Relaxed surfaces of InSi18As6 (P1)

Miller indices refer to the conventional cell with roughly a = 8.6 Å, b = 8.6 Å, c = 8.6 Å, alpha = 107.5°, beta = 107.5°, gamma = 107.5°. A slab's termination, or an adsorbate's site, needn't be the most stable one. Unless it was free, the lattice is the bulk crystal's, which may come from another functional.

A (010) slab (24 As, 4 In and 72 Si atoms), relaxed in r2SCAN with the first 42 atoms held:
100
Lattice="8.6556 0 0 -3.4655 16.4676 0 0 0 29.2576" pbc="T T F"
Si 2.672 1.936 11.617
Si 5.267 10.169 11.617
Si 7.011 0.588 11.867
Si 0.95 8.822 11.867
As 5.295 4.635 12.381
As -0.765 12.869 12.381
Si 0.904 3.261 12.46
Si 3.499 11.495 12.46
Si -0.819 7.556 12.817
Si 1.776 15.79 12.817
Si 3.525 6.159 12.947
Si -2.535 14.393 12.947
Si 3.493 0.77 13.496
As 7.685 2.216 13.519
Si 6.088 9.004 13.496
As 1.625 10.449 13.519
Si 1.769 4.887 13.936
Si 4.364 13.121 13.936
Si 4.455 7.653 14.517
Si -1.605 15.887 14.517
Si 0.034 6.305 14.629
Si 2.629 14.539 14.629
As 4.44 2.514 14.795
As -1.62 10.747 14.795
Si 0.168 0.906 15.166
Si 2.763 9.14 15.166
As 6.937 4.984 15.57
As 0.876 13.218 15.57
Si 2.64 3.706 15.784
Si 5.235 11.94 15.784
As 1.032 7.826 16.179
As 3.627 16.06 16.179
Si 5.267 6.478 16.392
Si -0.794 14.711 16.392
Si 0.923 2.462 16.785
Si 3.518 10.695 16.785
In 5.214 1.288 16.921
In -0.847 9.522 16.921
Si 3.568 5.208 17.404
Si -2.493 13.442 17.404
Si -0.735 3.981 17.528
Si 1.86 12.215 17.528
As 1.173 7.886 7.378
As 3.855 16.061 7.559
Si -0.057 13.178 7.721
Si 5.975 4.934 7.831
Si 5.883 9.933 8.037
As 0.352 1.418 8.094
As 2.841 9.634 8.061
As 3.753 4.006 8.441
Si -0.85 8.524 8.496
As -2.231 12.286 8.555
Si 5.443 0.053 8.846
Si 1.303 11.405 8.95
Si 7.454 3.192 9.03
In 2.077 5.984 9.171
Si 0.035 15.231 9.204
Si 6.188 6.95 9.252
In 4.517 14.09 9.318
Si 4.471 8.708 9.861
Si 1.74 0.428 9.979
Si 5.961 1.852 10.188
Si -0.081 9.978 10.151
As 0.049 4.535 10.572
As 2.537 12.699 10.552
Si 4.257 3.361 10.651
Si -1.713 11.5 10.739
Si 2.771 7.493 11.141
Si 0.837 14.287 11.238
Si 5.334 15.668 11.166
Si 6.913 6.026 11.263
As -0.138 16.215 18.049
Si 1.918 6.754 18.134
As 6.034 7.914 18.12
Si 4.49 14.986 18.132
Si 6.241 2.806 18.608
Si 0.159 11.042 18.627
Si 1.65 1.333 18.729
Si 4.332 9.564 18.762
Si 0.251 5.419 19.114
Si 2.684 13.834 19.07
Si 4.467 4.092 19.317
Si -1.622 12.36 19.347
As 2.714 8.206 19.895
As -3.458 16.45 19.895
Si 7.12 6.74 20.003
Si 0.909 15.213 19.954
Si 2.919 2.552 20.282
Si 5.235 11.146 20.349
Si 6.659 1.349 20.431
Si 0.797 9.622 20.418
Si 7.555 3.402 20.973
Si 1.08 4.135 20.973
Si 1.423 11.778 20.995
Si 3.507 12.692 20.956
As -0.362 13.47 21.119
As 5.765 5.112 21.154
Si 4.527 0.709 21.405
Si -0.963 8.463 21.451
Si 5.519 9.162 21.556

A (1-10) slab (24 As, 4 In and 72 Si atoms), relaxed in r2SCAN with the first 38 atoms held:
100
Lattice="9.4842 0 0 -3.2863 16.1153 0 0 0 28.2607" pbc="T T F"
Si -0.139 0.862 11.399
Si 2.96 8.92 11.399
Si -0.909 6.791 12.032
Si 6.22 6.757 11.972
Si -0.165 14.814 11.972
Si 2.19 14.848 12.032
Si -0.065 4.64 12.509
Si 2.259 4.833 12.472
Si 3.033 12.698 12.509
Si 5.358 12.891 12.472
In 3.263 2.574 12.959
In 6.362 10.632 12.959
As 5.827 2.591 13.172
As -0.558 10.649 13.172
Si 6.34 0.307 13.552
Si 8.698 0.327 13.609
Si -0.045 8.365 13.552
Si 2.312 8.384 13.609
As 5.508 6.042 14.135
Si 3.109 6.257 14.126
As -0.877 14.099 14.135
Si 6.208 14.314 14.126
As 8.454 4.024 14.622
As 2.069 12.082 14.622
Si -0.087 1.905 15.225
Si 3.012 9.962 15.225
As 2.312 1.812 15.297
As 5.411 9.87 15.297
Si 6.25 7.671 15.716
Si -0.875 7.768 15.69
Si -0.135 15.729 15.716
Si 2.224 15.825 15.69
Si -0.022 5.58 16.111
Si 3.077 13.637 16.111
Si 2.327 5.539 16.242
Si 5.426 13.596 16.242
As 5.478 3.466 16.543
As -0.907 11.524 16.543
As 8.239 2.225 7.532
Si 6.268 3.318 7.72
As 5.218 7.688 7.738
As -1.037 15.981 7.735
As -0.727 5.959 8.111
As 2.412 14.018 8.161
Si 6.4 5.716 8.424
Si 2.377 3.761 8.539
Si 5.545 11.675 8.533
Si 0.125 14.321 8.738
Si 0.029 3.802 8.761
Si 3.068 1.573 9.149
Si 6.255 9.391 9.115
Si -0.863 9.532 9.089
Si 5.43 1.654 9.241
Si 3.409 12.109 9.209
As 5.433 15.583 9.538
As 2.321 7.466 9.601
Si -0.126 7.436 9.875
Si 3.023 15.598 9.87
Si 3.031 5.246 10.295
Si 6.085 13.324 10.257
Si -0.994 13.174 10.408
Si 5.409 5.18 10.483
Si -0.191 10.968 10.83
Si 6.313 3.046 10.933
Si 8.685 3.098 10.862
Si 2.181 11.102 10.888
As 2.27 0.819 11.311
As 5.363 8.862 11.299
Si 3.119 3.407 16.942
Si 6.21 11.448 16.971
Si -0.166 9.36 17.278
Si 6.191 1.287 17.379
Si 8.593 1.264 17.356
Si 2.212 9.337 17.354
Si 3.081 7.145 17.808
Si 5.452 7.125 17.832
Si 6.207 15.178 17.833
Si -0.913 15.144 17.89
As 2.174 12.859 18.243
As -0.884 5.042 18.314
Si 6.139 4.921 18.372
Si -0.277 12.861 18.416
Si -0.102 2.841 18.934
Si 2.26 2.67 19.032
Si 5.076 10.697 19.014
Si 2.748 10.718 19.186
Si -1.171 9.346 19.432
Si 5.161 0.713 19.501
Si 6.086 8.67 19.477
Si 2.845 0.47 19.732
In 3.354 14.749 19.704
Si 6.506 12.288 19.833
Si 3.44 4.462 19.93
In 0.135 7.119 19.865
As 2.716 6.685 20.15
As 5.905 14.573 20.162
Si 6.382 2.448 20.365
Si -0.858 11.586 20.356
Si 5.636 4.614 20.657
As 8.52 1.877 20.87

A (10-1) slab (24 As, 4 In and 72 Si atoms), relaxed in r2SCAN with the first 42 atoms held:
100
Lattice="9.4842 0 0 3.1448 16.0814 0 0 0 28.2812" pbc="T T F"
Si 3.144 4.927 11.402
Si 10.271 4.966 11.447
Si 7.101 13.006 11.447
Si 9.459 12.967 11.402
Si 6.333 7.146 11.888
Si 3.164 15.187 11.888
Si 3.974 7.075 11.958
Si 10.289 15.116 11.958
Si 0.819 1.237 12.45
Si 3.178 1.251 12.436
Si 7.133 9.278 12.45
Si 9.493 9.291 12.436
In 6.221 3.276 13.066
In 3.052 11.317 13.066
As 3.657 3.452 13.187
As 9.972 11.493 13.187
Si 9.571 5.572 13.623
As 7.173 5.681 13.58
Si 6.401 13.613 13.623
As 4.003 13.722 13.58
Si 3.261 7.673 14.141
Si 10.37 7.764 14.06
Si 9.575 15.714 14.141
Si 7.2 15.804 14.06
Si 9.55 1.85 14.627
Si 6.38 9.891 14.627
Si 7.225 1.721 14.775
Si 4.056 9.762 14.775
As 1.03 3.987 15.154
As 7.344 12.028 15.154
As 4.006 5.929 15.635
As 10.321 13.97 15.635
Si 6.371 6.271 15.761
Si 3.201 14.312 15.761
Si 3.264 0.324 16.189
Si 0.909 0.359 16.248
Si 7.223 8.4 16.248
Si 9.579 8.365 16.189
As 3.976 2.554 16.655
As 10.29 10.595 16.655
Si 6.376 2.438 16.837
Si 3.206 10.479 16.837
Si 5.183 11.763 7.233
As 6.414 0.036 7.907
Si 10.209 5.166 7.948
As 3.666 8.056 8.004
Si 6.968 13.191 8.026
Si 9.19 13.898 8.131
Si 2.818 5.96 8.36
Si 9.631 10.136 8.362
As 0.866 2.765 8.57
As 7.124 10.804 8.632
Si 6.628 4.385 8.869
Si 3.433 12.392 9.067
Si 3.087 2.474 9.22
Si 10.421 12.24 9.241
Si 4.297 4.409 9.291
As 7.082 6.616 9.692
As 3.899 14.673 9.687
Si 9.474 6.46 9.841
Si 6.262 14.511 9.874
Si 6.382 0.506 10.201
Si 3.106 8.523 10.213
Si 4.002 0.602 10.29
Si 10.207 8.702 10.253
As 7.177 2.757 10.648
As 4.008 10.733 10.709
Si 9.561 2.816 10.843
Si 6.377 10.858 10.869
Si 9.496 4.513 17.231
Si 6.338 12.574 17.228
Si 7.152 4.656 17.272
Si 3.96 12.703 17.372
As 10.467 6.675 17.72
As 7.219 14.755 17.669
Si 9.606 14.716 17.779
Si 3.422 6.605 17.863
Si 7.2 0.793 18.319
Si 4.047 8.842 18.336
Si 9.543 0.925 18.363
Si 6.406 8.995 18.43
Si 9.615 11.223 18.889
Si 0.618 3.109 19.022
Si 3.202 3.068 19.005
Si 7.203 11.199 18.974
Si 6.431 5.176 19.432
Si 2.951 13.557 19.419
Si 10.108 13.395 19.637
Si 4.02 5.192 19.671
In 9.417 7.837 19.858
Si 6.39 2.059 20.046
As 6.879 7.45 20.223
Si 3.246 9.953 20.172
In 6.389 15.188 20.194
As 3.721 15.639 20.216
Si 4.352 11.966 20.341
Si 7.964 3.68 20.599
As 4.152 1.677 20.777
As 10.484 10 20.836
Si 6.506 12.51 20.853

A (10-2) slab (18 As, 3 In and 54 Si atoms), relaxed in r2SCAN with the first 27 atoms held:
75
Lattice="8.6429 0 0 0.9373 14.9995 0 0 0 26.4032" pbc="T T F"
As 5.988 10.258 11.032
As 8.789 13.192 11.27
In 7.876 8.454 11.398
As 1.623 0.851 11.57
Si 1.781 11.459 11.585
Si 4.374 14.324 11.845
Si 4.312 3.774 12.027
Si 6.103 2.232 12.108
Si 8.645 4.997 12.502
As 6.772 6.456 12.585
Si 1.048 9.571 12.743
Si 2.7 7.943 12.881
Si 3.477 12.423 12.91
As 5.305 0.167 13.077
Si 5.145 10.802 13.21
Si 7.792 3.056 13.536
Si 7.947 13.499 13.473
Si 0.839 1.443 13.748
Si 1.745 5.978 13.821
Si 3.49 4.406 14.153
As 4.596 8.685 14.179
Si 6.961 11.622 14.492
Si 8.713 10.062 14.814
Si 0.977 14.509 14.842
As 2.51 2.445 15.133
Si 2.672 12.869 15.075
As 5.311 5.379 15.371
As 3.109 6.311 7.326
Si 6.935 6.946 7.342
As 4.824 8.232 7.47
Si 8.123 12.081 7.823
As 1.416 13.793 7.873
In 0.929 1.544 8.032
Si 4.227 4.432 8.172
Si 5.28 0.718 8.43
Si 3.47 2.261 8.6
Si 9.277 10.23 8.584
Si 6.333 5.117 8.729
Si 3.288 12.904 8.756
As 8.602 7.987 8.876
Si 7.865 3.363 9.04
Si 1.835 6.435 9.356
Si 2.696 10.769 9.477
Si 4.344 9.126 9.669
Si 5.248 13.909 9.675
Si 6.984 12.243 9.977
As 6.951 1.431 10.082
Si 0.877 4.437 10.368
Si 2.631 2.872 10.714
Si 3.516 7.27 10.804
Si 5.254 5.607 10.884
As 7.729 7.998 15.526
In 4.412 0.625 15.599
Si 6.977 3.636 15.674
Si 0.939 6.572 15.968
Si 1.868 10.938 16.094
Si 3.65 9.404 16.311
Si 6.169 12.095 16.692
As 4.207 13.602 16.751
Si 6.318 1.741 16.9
Si 7.983 0.068 17.026
Si 8.716 4.602 17.024
Si 1.695 2.865 17.35
As 2.54 7.583 17.427
Si 4.324 5.983 17.6
Si 6.958 8.602 17.749
Si 5.268 10.234 17.816
Si 8.994 11.317 17.797
Si 3.807 3.784 18.041
Si 7.761 13.234 18.105
As 1.216 0.777 18.299
Si 6.93 4.829 18.514
Si 5.713 2.847 18.887
As 8.854 9.329 18.945
Si 6.001 6.83 18.98

A (111) slab (24 As, 4 In and 72 Si atoms), relaxed in r2SCAN with the first 50 atoms held:
100
Lattice="13.9493 0 0 6.9449 12.0545 0 0 0 24.9384" pbc="T T F"
In 14.319 5.902 10.331
Si 9.615 1.268 10.431
Si 13.305 2.097 10.421
Si 5.914 0.327 10.453
Si 3.236 3.115 10.507
Si 10.625 5.013 10.528
Si 4.31 6.816 10.457
Si 11.708 8.751 10.453
Si 15.566 9.734 10.461
Si 19.268 10.561 10.484
Si 9.044 11.552 10.517
Si 8.039 7.716 10.59
As 7.443 2.081 10.928
As 4.931 4.638 11.216
Si 9.602 9.368 11.235
Si 13.382 10.232 11.233
Si 3.775 0.976 11.315
Si 11.194 2.828 11.259
As 14.99 3.568 11.339
As 8.364 5.441 11.259
Si 12.113 6.612 11.319
As 16.141 7.555 11.281
Si 5.872 8.374 11.254
Si 17.162 11.225 11.312
As 13.906 0.037 11.446
In 7.339 1.905 13.493
Si 11.279 2.819 13.619
Si 4.728 4.754 13.615
Si 8.585 5.737 13.623
Si 12.287 6.564 13.645
Si 5.878 8.384 13.614
Si 9.579 9.325 13.592
Si 13.269 10.154 13.582
Si 3.644 1.017 13.689
Si 16.013 7.555 13.678
Si 17.149 11.173 13.668
Si 15.008 3.719 13.751
As 7.407 10.138 14.089
As 11.899 0.641 14.378
As 1.383 1.444 14.42
As 9.16 3.558 14.442
Si 12.84 4.377 14.416
Si 16.571 5.372 14.396
Si 6.402 6.235 14.395
Si 11.158 10.886 14.42
Si 5.133 2.615 14.481
Si 10.181 7.229 14.473
Si 17.688 9.033 14.476
As 14.954 11.625 14.501
As 13.87 8.095 14.607
Si 11.783 0.775 6.986
Si 1.64 1.635 7.021
Si 6.373 6.183 7.014
Si 10.246 7.17 7.045
Si 11.281 10.764 7.088
Si 5.312 2.456 7.195
Si 9.073 3.508 7.459
As 14.378 6.038 7.608
In 7.421 9.887 7.698
Si 16.536 5.227 7.845
Si 12.873 4.265 7.872
Si 17.597 9.055 7.892
Si 14.999 11.859 7.875
As 6.882 4.022 7.998
Si 5.809 0.304 8.069
Si 9.767 1.355 8.057
Si 13.483 2.052 8.051
Si 3.206 3.022 8.139
Si 10.688 5.097 8.149
Si 4.278 6.817 8.098
As 11.827 8.661 8.081
As 15.302 9.521 8.076
Si 19.052 10.798 8.099
As 9.273 11.646 8.113
As 8.089 7.442 8.189
Si 1.911 1.537 16.748
Si 3.693 3.093 16.699
Si 16.803 5.314 16.74
Si 17.798 8.731 16.739
Si 11.672 0.735 16.775
Si 9.26 3.498 16.835
Si 13.166 4.403 16.811
Si 6.469 6.18 16.755
Si 10.228 7.317 16.834
Si 11.351 10.847 16.783
In 7.48 9.913 16.86
Si 13.587 2.141 17.012
Si 5.817 2.336 17.036
Si 15.35 11.832 16.986
Si 10.951 5.101 17.069
As 11.971 8.711 17.528
Si 18.923 10.628 17.613
Si 6.169 0.15 17.658
As 7.18 4.125 17.783
Si 4.422 6.732 17.806
Si 9.755 1.487 17.866
As 8.084 7.544 17.885
As 9.334 11.594 17.869
As 14.847 5.434 18.038
As 16.55 10.072 18.214

A (20-1) slab (18 As, 3 In and 54 Si atoms), relaxed in r2SCAN with the first 36 atoms held:
75
Lattice="8.6429 0 0 0.8546 14.9175 0 0 0 28.78" pbc="T T F"
Si 8.645 1.036 11.426
As 5.101 7.26 11.603
As 8.783 5.63 11.892
Si 4.345 14.257 11.873
Si 7.8 12.564 12.113
Si 3.518 3.802 12.347
Si 2.521 10.852 12.491
As 6.772 1.793 12.676
Si 6.089 9.111 12.788
Si 1.745 0.503 12.981
Si 0.938 7.597 13.046
Si 4.317 5.799 13.323
As 6.166 13.804 13.364
In 7.876 3.901 13.653
Si 0.854 12.016 13.657
Si 4.337 10.259 13.892
Si 2.7 2.389 14.07
Si 7.79 8.536 14.272
Si 2.627 6.885 14.533
Si 1.75 13.97 14.623
As 5.988 5.224 14.933
Si 5.323 12.161 14.863
Si 8.691 10.484 15.25
Si 1.048 3.424 15.334
As 4.596 1.739 15.416
Si 3.48 8.837 15.549
As 7.725 0.143 15.726
Si 6.969 7.14 15.996
As 3.618 13.431 16.015
Si 1.781 5.447 16.236
Si 6.997 11.603 16.47
Si 5.145 3.736 16.614
As 1.608 9.593 16.799
Si 8.713 1.994 16.911
Si 5.223 8.304 17.104
Si 3.562 0.481 17.169
As 7.602 0.777 7.101
As 2.038 14.507 7.572
In 5.644 10.738 8.453
Si 8.568 11.258 8.774
Si 7.463 2.487 8.868
Si 2.226 1.082 9.056
Si 6.428 0.372 9.157
Si 5.876 4.228 9.314
Si 7.109 8.292 9.335
Si 1.619 12.835 9.314
Si 0.896 2.692 9.932
Si 4.294 0.8 10.122
Si 8.854 9.487 10.233
Si 6.931 6.142 10.421
Si 8.65 13.999 10.508
Si 1.995 4.65 10.666
As 3.529 12.242 10.711
Si 5.224 2.786 11.091
Si 6.914 10.58 11.065
As 2.129 8.801 11.374
As 8.731 6.697 17.508
Si 7.986 13.564 17.527
Si 3.485 4.879 17.84
In 2.749 11.673 17.927
Si 5.653 10.448 18.042
Si 6.922 3.148 18.064
Si 1.783 1.364 18.354
Si 6.127 14.631 18.538
Si 5.01 6.471 18.612
Si 7.111 5.376 18.726
Si 3.265 2.931 19.199
Si 5.395 1.879 19.349
As 0.771 12.823 19.34
Si 2.556 14.408 19.687
Si 4.51 11.02 19.935
Si 4.706 13.4 19.891
As 6.089 6.134 20.641
As 4.087 2.201 21.359
As 3.868 14.852 21.678
